Relaxed structures: Pnnm RuP2(010) on P63mc ZnO(11-20)

2 cells of RuP2(010) on 1 of ZnO(11-20), with [100] along [0001]; the film is strained by +1.9% and −3.1% in the plane and −0.1% along its normal. The learned potential PET-MAD placed the film on the substrate, for up to three pairs of terminations. DFT then relaxed up to 6 Å on each side of the interface, with the rest of the substrate held and the rest of the film rigid, and the same atoms of each slab alone.

The interface (28 O, 32 P, 16 Ru and 28 Zn atoms), relaxed in r2SCAN+rVV10:
104
Lattice="5.2019 0 0 0 5.5981 0 0 0 57.6" pbc="T T F"
O 3.242 0.98 6.504
O 0.642 4.628 6.507
Zn 5.065 0.711 6.75
Zn 2.465 4.895 6.752
O 0.631 1.843 8.126
Zn 2.601 1.911 8.075
Zn 0 3.692 8.073
O 3.232 3.761 8.125
O 3.218 0.95 9.722
O 0.618 4.651 9.723
Zn 5.193 0.916 9.756
Zn 2.592 4.683 9.758
O 0.627 1.866 11.345
Zn 2.603 1.866 11.345
Zn 0.002 3.732 11.345
O 3.228 3.732 11.345
Zn 0.002 0.933 12.961
O 3.228 0.933 12.961
O 0.627 4.665 12.961
Zn 2.603 4.665 12.961
O 0.627 1.866 14.577
Zn 2.603 1.866 14.577
Zn 0.002 3.732 14.577
O 3.228 3.732 14.577
Zn 0.002 0.933 16.193
O 3.228 0.933 16.193
O 0.627 4.665 16.193
Zn 2.603 4.665 16.193
O 0.627 1.866 17.809
Zn 2.603 1.866 17.809
Zn 0.002 3.732 17.809
O 3.228 3.732 17.809
Zn 0.002 0.933 19.425
O 3.228 0.933 19.425
O 0.627 4.665 19.425
Zn 2.603 4.665 19.425
O 0.627 1.866 21.041
Zn 2.603 1.866 21.041
Zn 0.002 3.732 21.041
O 3.228 3.732 21.041
O 3.225 0.919 22.634
O 0.624 4.677 22.648
Zn 2.594 4.661 22.647
Zn 5.198 0.943 22.665
Zn 2.546 1.873 24.196
O 0.587 1.903 24.272
O 3.227 3.716 24.275
Zn 0.003 3.769 24.283
O 3.177 0.922 25.781
Zn 2.615 4.673 25.826
O 0.648 4.807 25.814
Zn 5.117 1.069 25.96
Zn 2.287 1.576 27.372
O 0.474 2.133 27.482
O 2.896 3.611 27.649
Zn 0.467 4.112 27.626
P 3.351 0.799 29.212
P 3.401 3.66 29.166
Ru 5.083 2.187 29.882
Ru 5.072 4.994 29.899
P 1.654 0.798 30.627
P 1.652 3.627 30.564
P 4.288 2.205 32.02
P 4.285 5.02 32.07
Ru 2.505 0.805 32.809
Ru 2.537 3.607 32.769
P 0.766 2.213 33.517
P 0.77 4.997 33.547
P 3.361 0.809 34.985
P 3.361 3.608 34.985
Ru 5.12 2.204 35.729
Ru 5.12 5.003 35.729
P 1.679 0.806 36.474
P 1.679 3.606 36.474
P 4.281 2.21 37.925
P 4.281 5.009 37.925
Ru 2.522 0.807 38.671
Ru 2.522 3.606 38.671
P 0.76 2.209 39.413
P 0.76 5.008 39.413
P 3.361 0.809 40.869
P 3.361 3.608 40.869
Ru 5.12 2.204 41.612
Ru 5.12 5.003 41.612
P 1.679 0.806 42.358
P 1.679 3.606 42.358
P 4.281 2.21 43.809
P 4.281 5.009 43.809
Ru 2.522 0.807 44.555
Ru 2.522 3.606 44.555
P 0.76 2.209 45.297
P 0.76 5.008 45.297
P 3.376 0.81 46.752
P 3.376 3.609 46.752
Ru 5.118 2.207 47.477
Ru 5.118 5.006 47.477
P 1.674 0.808 48.226
P 1.674 3.607 48.226
P 4.248 2.214 49.688
P 4.248 5.013 49.688
Ru 2.468 0.81 50.318
Ru 2.468 3.609 50.318
P 0.729 2.219 51.146
P 0.729 5.018 51.146

The strained slab of Pnnm RuP2(010) alone (32 P and 16 Ru atoms), relaxed in r2SCAN+rVV10:
48
Lattice="5.2019 0 0 0 5.5981 0 0 0 35.84" pbc="T T F"
P 3.339 0.83 6.863
P 3.339 3.629 6.863
Ru 5.05 2.23 7.761
Ru 5.05 5.029 7.761
P 1.676 0.83 8.358
P 1.676 3.629 8.358
P 4.278 2.229 9.829
P 4.278 5.028 9.829
Ru 2.524 0.83 10.577
Ru 2.524 3.629 10.577
P 0.776 2.229 11.312
P 0.776 5.028 11.312
P 3.359 0.833 12.769
P 3.359 3.632 12.769
Ru 5.118 2.228 13.513
Ru 5.118 5.027 13.513
P 1.676 0.83 14.258
P 1.676 3.629 14.258
P 4.279 2.234 15.709
P 4.279 5.033 15.709
Ru 2.519 0.831 16.455
Ru 2.519 3.63 16.455
P 0.758 2.232 17.197
P 0.758 5.031 17.197
P 3.359 0.833 18.653
P 3.359 3.632 18.653
Ru 5.118 2.228 19.396
Ru 5.118 5.027 19.396
P 1.676 0.83 20.142
P 1.676 3.629 20.142
P 4.279 2.234 21.593
P 4.279 5.033 21.593
Ru 2.519 0.831 22.339
Ru 2.519 3.63 22.339
P 0.758 2.232 23.081
P 0.758 5.031 23.081
P 3.373 0.833 24.536
P 3.373 3.632 24.536
Ru 5.115 2.231 25.261
Ru 5.115 5.03 25.261
P 1.672 0.831 26.01
P 1.672 3.631 26.01
P 4.246 2.238 27.472
P 4.246 5.037 27.472
Ru 2.465 0.833 28.102
Ru 2.465 3.633 28.102
P 0.727 2.243 28.93
P 0.727 5.042 28.93
